Relaxed surfaces of BiLiF6 (R-3)

Miller indices refer to the conventional cell with roughly a = 5.2 Å, c = 13.8 Å. A slab's termination, or an adsorbate's site, needn't be the most stable one. Unless it was free, the lattice is the bulk crystal's, which may come from another functional.

A (01-12) slab (3 Bi, 18 F and 3 Li atoms), relaxed in r2SCAN+D3(BJ):
24
Lattice="5.0403 0 0 0 5.4892 0 0 0 25.5694" pbc="T T F"
F 0.662 0.671 7.169
F 4.036 2.55 8.487
F 3.369 5.272 8.533
Bi 5.004 0.86 8.997
Li 2.549 3.623 9.185
F 1.571 1.96 9.514
F 0.896 4.649 9.551
F 4.328 1.061 10.878
F 3.277 3.819 10.944
F 1.619 0.248 12.234
F 0.899 2.991 12.244
Li 0 1.291 12.785
Bi 2.52 4.036 12.785
F 3.421 2.335 13.336
F 4.141 5.081 13.325
F 1.763 4.253 14.625
F 0.712 1.522 14.691
F 4.144 3.423 16.018
F 3.47 0.623 16.055
Li 2.491 4.449 16.384
Bi 0.036 1.723 16.572
F 1.672 2.8 17.037
F 1.004 0.033 17.082
F 4.379 1.912 18.4

A (2-1-16) slab (7 Bi, 42 F and 7 Li atoms), relaxed in r2SCAN+D3(BJ):
56
Lattice="7.4522 0 0 -3.409 8.037 0 0 0 27.6435" pbc="T T F"
F 0.428 3.504 7.103
F -0.384 6.258 7.265
F 5.41 4.282 8.34
Bi -0.077 4.776 8.52
F 1.87 5.317 8.768
Li 3.618 4.567 8.872
F 4.098 0.182 8.957
F 3.05 2.803 9.024
F 0.186 3.274 9.85
F 1.508 0.753 10.127
F -0.598 5.914 10.101
Bi 3.413 1.357 10.376
Li -0.29 1.498 10.497
F 5.277 2.094 10.617
F 4.061 5.028 10.653
F 3.095 7.645 10.758
F 2.788 2.601 11.825
F 1.562 5.498 11.847
F 0.323 7.995 11.784
Li -0.313 6.145 12.043
Bi 3.407 6.215 12.134
F 0.04 1.672 12.381
F -0.966 4.307 12.446
F -2.168 6.866 12.377
F 3.747 4.746 13.452
F 4.956 2.202 13.571
F 2.757 7.427 13.586
Bi -0.634 2.892 13.822
Li 3.092 2.892 13.822
F 1.228 3.582 14.072
F 0.018 6.394 14.057
F 2.437 1.038 14.191
F -0.302 1.477 15.197
F -1.308 4.112 15.263
F -2.51 6.955 15.267
Bi -0.632 7.606 15.51
Li 3.087 7.676 15.601
F 4.622 0.286 15.796
F 3.396 3.183 15.819
F 2.452 5.826 15.86
F -0.32 6.176 16.885
F 2.123 0.756 16.991
F 0.907 3.69 17.027
Li -0.978 4.286 17.146
Bi 2.771 4.427 17.267
F 4.675 5.031 17.516
F 3.373 7.907 17.543
F 5.997 2.51 17.794
F 3.134 2.981 18.62
F 2.086 5.602 18.687
Li 2.566 1.217 18.771
F 4.314 0.466 18.875
Bi 6.26 1.008 19.123
F 0.774 1.502 19.303
F 3.159 7.563 20.379
F 5.756 2.28 20.54

A (11-26) slab (7 Bi, 42 F and 7 Li atoms), relaxed in r2SCAN+D3(BJ):
56
Lattice="7.4522 0 0 -3.409 8.037 0 0 0 28.6356" pbc="T T F"
F 1.487 4.122 7.137
F 0.683 1.875 8.768
F -0.72 4.315 8.912
F -1.836 7.191 8.932
Bi 1.23 3.75 9.051
F 3.188 3.214 9.199
Li 4.993 3.756 9.453
F 1.782 5.644 9.477
F 4.617 5.173 10.61
F 5.615 2.448 10.671
F 3.393 7.701 10.661
Bi -2.161 7.059 10.864
F 0.99 3.511 11.041
Li 1.62 6.879 10.963
F -0.275 6.394 11.117
F 1.91 0.881 11.228
F 4.655 0.372 12.24
F 3.458 2.946 12.363
F 2.278 5.771 12.365
Li 1.571 2.316 12.524
Bi 5.306 2.224 12.645
F -2.461 6.791 12.831
F -0.266 1.572 12.851
F -1.496 4.089 12.982
F 2.253 1.098 14.039
F 1.259 3.687 13.954
F 0.038 6.23 14.053
Li -1.824 5.548 14.318
Bi 1.903 5.548 14.318
F 4.961 1.962 14.596
F 3.767 4.867 14.582
F 2.546 7.409 14.681
F -2.151 7.008 15.653
F 0.028 1.488 15.785
F -1.186 4.306 15.805
Bi 1.909 0.836 15.99
Li 5.643 0.744 16.112
F 3.756 0.114 16.272
F 1.527 5.326 16.27
F 2.559 2.688 16.396
F 5.304 2.179 17.407
F 4.08 4.703 17.519
F 2.815 7.586 17.594
Li 2.186 4.218 17.672
Bi -1.486 4.038 17.772
F 1.599 0.612 17.964
F 0.412 3.396 17.975
F -0.812 5.924 18.025
F 2.023 5.453 19.158
Li -1.188 7.341 19.182
F 0.617 7.883 19.437
Bi 2.575 7.347 19.585
F 5.641 3.906 19.704
F 4.525 6.782 19.724
F 6.531 1.185 19.868
F 2.318 6.975 21.498

A (02-21) slab (10 Bi, 60 F and 10 Li atoms), relaxed in r2SCAN+D3(BJ):
80
Lattice="9.7529 0 0 2.6049 9.7383 0 0 0 25.4211" pbc="T T F"
F 3.605 0.849 6.793
F 4.697 5.661 6.776
F 6.254 1.869 7.058
F 7.438 6.62 7.107
Bi 4.792 1.382 8.273
F 4.022 3.253 8.324
Bi 5.896 6.041 8.285
F 5.324 7.976 8.299
Li 8.502 7.493 8.356
F 8.17 9.248 8.426
F 6.669 4.239 8.464
F 8.683 2.116 8.891
F 10.147 6.978 8.927
F 1.485 3.226 9.354
F 2.877 8.036 9.423
F 3.304 0.792 9.518
Li 4.485 9.222 9.546
Li 3.063 4.277 9.626
F 4.464 5.652 9.646
F 7.246 6.646 9.729
F 5.861 1.799 9.933
F 10.349 9.336 10.44
F 0.73 0.743 10.54
Bi 9.703 2.604 10.497
F 9.005 4.493 10.483
Bi 11.122 7.498 10.617
F 2.01 5.605 10.681
F 5.087 8.284 11.109
F 3.743 3.382 11.15
Li 6.61 0.876 11.495
F 6.375 4.465 11.499
F 7.69 9.313 11.511
Li 7.96 5.681 11.605
F 8.188 2.052 11.703
F 9.498 6.988 11.673
F 1.033 3.028 12.133
F 2.411 7.977 12.25
F 2.849 0.91 12.674
Bi 4.876 3.913 12.711
F 4.147 5.777 12.651
F 6.903 6.916 12.747
Bi 6.179 8.782 12.711
F 5.606 2.049 12.77
F 9.946 9.587 13.172
F 8.72 4.798 13.288
F 0.254 0.838 13.749
F 1.564 5.774 13.718
Li 1.793 2.145 13.816
F 3.378 3.361 13.922
Li 3.143 6.95 13.926
F 4.668 8.251 13.91
F 6.01 4.444 14.271
F 7.27 9.281 14.312
F 7.743 2.221 14.74
Bi 8.384 0.329 14.804
F 10.501 3.334 14.938
Bi 9.803 5.222 14.924
F 9.023 7.083 14.881
F 11.762 8.229 14.981
F 3.892 6.027 15.488
F 2.507 1.181 15.692
F 5.289 2.174 15.775
Li 6.69 3.55 15.795
F 6.449 7.034 15.904
Li 7.873 8.343 15.875
F 9.48 9.529 15.998
F 8.268 4.6 16.067
F 9.359 0.848 16.494
F 10.823 5.711 16.53
F 3.084 3.587 16.957
F 4.188 8.317 16.995
Li 1.251 0.333 17.065
Bi 3.857 1.786 17.136
F 5.731 4.574 17.097
Bi 4.96 6.444 17.148
F 7.034 9.589 17.122
F 2.315 1.207 18.314
F 3.499 5.957 18.363
F 5.056 2.165 18.645
F 6.148 6.977 18.628

A (0001) slab (6 Bi, 36 F and 6 Li atoms), relaxed in r2SCAN+D3(BJ):
48
Lattice="5.0403 0 0 0 8.7301 0 0 0 28.4229" pbc="T T F"
Li 0.022 8.698 7.853
F 3.344 0.181 8.334
F 3.442 5.789 8.343
F 0.782 7.17 8.343
F 0.932 1.439 8.371
F 3.341 2.933 8.4
F 0.87 4.333 8.43
Bi 5.02 5.706 9.528
Bi 2.551 1.582 9.586
F 1.804 0.067 10.655
F 4.2 1.53 10.725
F 1.596 5.905 10.706
F 4.166 7.15 10.653
F 1.626 2.884 10.782
F 4.257 4.313 10.768
Li 2.539 7.259 11.824
Li 5.025 2.922 11.935
F 3.249 5.812 13.034
F 0.92 7.396 13.035
F 3.424 8.625 13.03
F 0.732 1.478 13.071
F 3.403 2.976 13.066
F 0.877 4.276 13.07
Bi 0 0 14.211
Bi 2.52 4.365 14.211
F 1.616 0.105 15.393
F 4.12 1.334 15.388
F 1.792 2.918 15.389
F 4.164 4.454 15.353
F 1.637 5.754 15.357
F 4.308 7.252 15.352
Li 0.015 5.808 16.488
Li 2.501 1.471 16.599
F 3.414 5.846 17.641
F 3.444 2.825 17.717
F 0.784 4.417 17.655
F 0.84 7.2 17.698
F 0.875 1.58 17.77
F 3.237 8.663 17.768
Bi 2.489 7.148 18.837
Bi 0.02 3.024 18.895
F 4.17 4.398 19.993
F 1.699 5.797 20.023
F 4.259 1.56 20.08
F 1.599 2.942 20.08
F 4.108 7.291 20.052
F 1.697 8.549 20.089
Li 5.018 0.032 20.57

A (01-12) slab (5 Bi, 30 F and 5 Li atoms), relaxed in r2SCAN+D3(BJ) with the first 14 atoms held:
40
Lattice="5.0403 0 0 0 5.4892 0 0 0 32.9717" pbc="T T F"
F 3.419 2.329 13.326
F 4.151 5.071 13.318
F 0.731 1.512 14.632
F 1.789 4.246 14.638
F 4.141 3.429 15.945
F 3.41 0.687 15.953
Bi 0 1.722 16.486
Li 2.52 4.467 16.486
F 0.899 0.015 17.027
F 1.63 2.757 17.019
F 4.309 1.932 18.339
F 3.251 4.687 18.333
F 1.621 1.115 19.646
F 0.89 3.862 19.654
F 0.657 0.669 7.157
F 4.033 2.548 8.482
F 3.365 5.27 8.526
Bi 5.002 0.857 8.986
Li 2.549 3.622 9.19
F 1.568 1.957 9.505
F 0.892 4.646 9.54
F 4.326 1.058 10.868
F 3.274 3.817 10.947
F 1.624 0.248 12.232
F 0.897 2.997 12.241
Li 5.036 1.288 12.745
Bi 2.52 4.035 12.79
Li 0.005 2.156 20.226
Bi 2.521 4.898 20.182
F 4.143 0.447 20.73
F 3.417 3.196 20.74
F 1.766 5.116 22.025
F 0.715 2.386 22.104
F 4.149 4.288 23.431
F 3.473 1.487 23.466
Li 2.492 5.311 23.782
Bi 0.039 2.587 23.985
F 1.676 3.663 24.446
F 1.008 0.896 24.49
F 4.384 2.775 25.815
